Relaxed point defects in PbGaBO4 (Pnma)

Each is one defect in a periodic cell, named by the atoms that it adds and removes. Nearby atoms may have rearranged, and its site needn't be the most stable one. Unless it was free, the lattice is the bulk crystal's, which may come from another functional.

One O vacancy (B16Ga16O63Pb16), relaxed in r2SCAN:
111
Lattice="0 -11.8042 0 7.0933 -5.9021 -8.2237 0 11.8042 16.4474" pbc="T T T"
O 6.405 -10.329 -7.267
O 6.431 -16.231 -7.249
O 4.778 -10.329 -3.358
O 4.789 -4.427 -3.356
O 4.247 -13.278 -3.178
O 4.247 -7.379 -3.178
Pb 6.593 -13.288 -2.968
Pb 6.593 -7.369 -2.968
O 2.32 -11.524 -2.556
O 2.32 -9.133 -2.556
O 2.33 -5.622 -2.539
O 2.33 -3.231 -2.539
B 5.494 -10.329 -2.181
B 5.494 -4.427 -2.174
B 1.951 -10.329 -1.974
B 1.96 -4.427 -1.955
O 5.866 -11.525 -1.599
O 5.866 -9.132 -1.599
O 5.86 -5.622 -1.586
O 5.86 -3.231 -1.586
Pb 3.053 -7.389 -1.167
Pb 3.053 -1.464 -1.167
O 1.23 -10.329 -0.799
O 1.241 -4.427 -0.779
Ga 7.072 -11.804 -0.012
Ga 7.072 -8.854 -0.012
Ga 0.013 -5.905 0.002
Ga 7.072 -5.903 -0.001
Ga 0.013 -2.948 0.002
Ga 7.072 -2.95 -0.001
O 5.83 -7.375 0.765
O 5.83 -1.478 0.765
O 6.346 -10.329 0.932
O 6.366 -4.427 0.95
Pb 4.03 -10.329 1.238
Pb 4.019 -4.427 1.154
O 1.294 -8.584 1.533
O 1.294 -0.269 1.533
O 1.234 -6.188 1.574
O 1.234 -2.665 1.574
B 5.134 -7.373 1.952
B 5.134 -1.48 1.952
B 1.613 -7.383 2.145
B 1.613 -1.47 2.145
O 4.747 -6.182 2.531
O 4.747 -2.671 2.531
O 4.806 -8.571 2.561
O 4.806 -0.282 2.561
Pb 0.649 1.476 2.935
Pb 0.493 -4.427 2.963
O 2.835 -4.427 3.175
O 2.296 -7.399 3.336
O 2.296 -1.454 3.336
Ga 3.54 -5.918 4.117
Ga 3.54 -2.935 4.117
Ga 3.51 0.089 4.082
Ga 3.51 2.863 4.082
O 4.777 -4.427 4.886
O 4.828 1.476 4.893
O 4.217 -7.421 5.048
O 4.217 -1.432 5.048
Pb 6.559 -7.391 5.261
Pb 6.559 -1.462 5.261
O 2.322 -5.623 5.696
O 2.322 -3.23 5.696
O 2.291 0.285 5.69
O 2.291 2.666 5.69
B 5.487 -4.427 6.064
B 5.512 1.476 6.089
B 1.948 -4.427 6.279
B 1.923 1.476 6.282
O 5.853 -5.623 6.652
O 5.853 -3.23 6.652
O 5.865 0.278 6.674
O 5.865 2.673 6.674
Pb 3.045 -1.467 7.059
Pb 3.045 4.418 7.059
O 0.689 -1.474 7.27
O 0.689 4.425 7.27
O 1.222 -4.427 7.449
O 1.219 1.476 7.461
O 5.883 -1.486 9.008
O 5.883 4.437 9.008
Pb 4.07 -4.427 9.379
Pb 4.05 1.476 9.364
O 1.193 -2.674 9.796
O 1.195 -0.283 9.801
O 1.195 3.234 9.801
O 1.193 5.625 9.796
B 5.144 -1.48 10.169
B 5.144 4.431 10.169
B 1.572 -1.48 10.379
B 1.572 4.431 10.379
O 4.765 -0.281 10.742
O 4.765 3.232 10.742
O 4.765 -2.672 10.752
O 4.765 5.623 10.752
Pb 0.487 1.476 11.179
Pb 0.486 7.378 11.175
O 2.837 1.476 11.363
O 2.837 7.378 11.373
O 2.301 -1.48 11.547
O 2.301 4.431 11.547
Ga 3.541 -2.952 12.326
Ga 3.54 -0.001 12.317
Ga 3.54 2.952 12.317
Ga 3.541 5.903 12.326
O 0.704 4.425 15.485
O 0.704 10.33 15.485
Ga 0.007 0.005 16.432
Ga 0.007 2.946 16.432
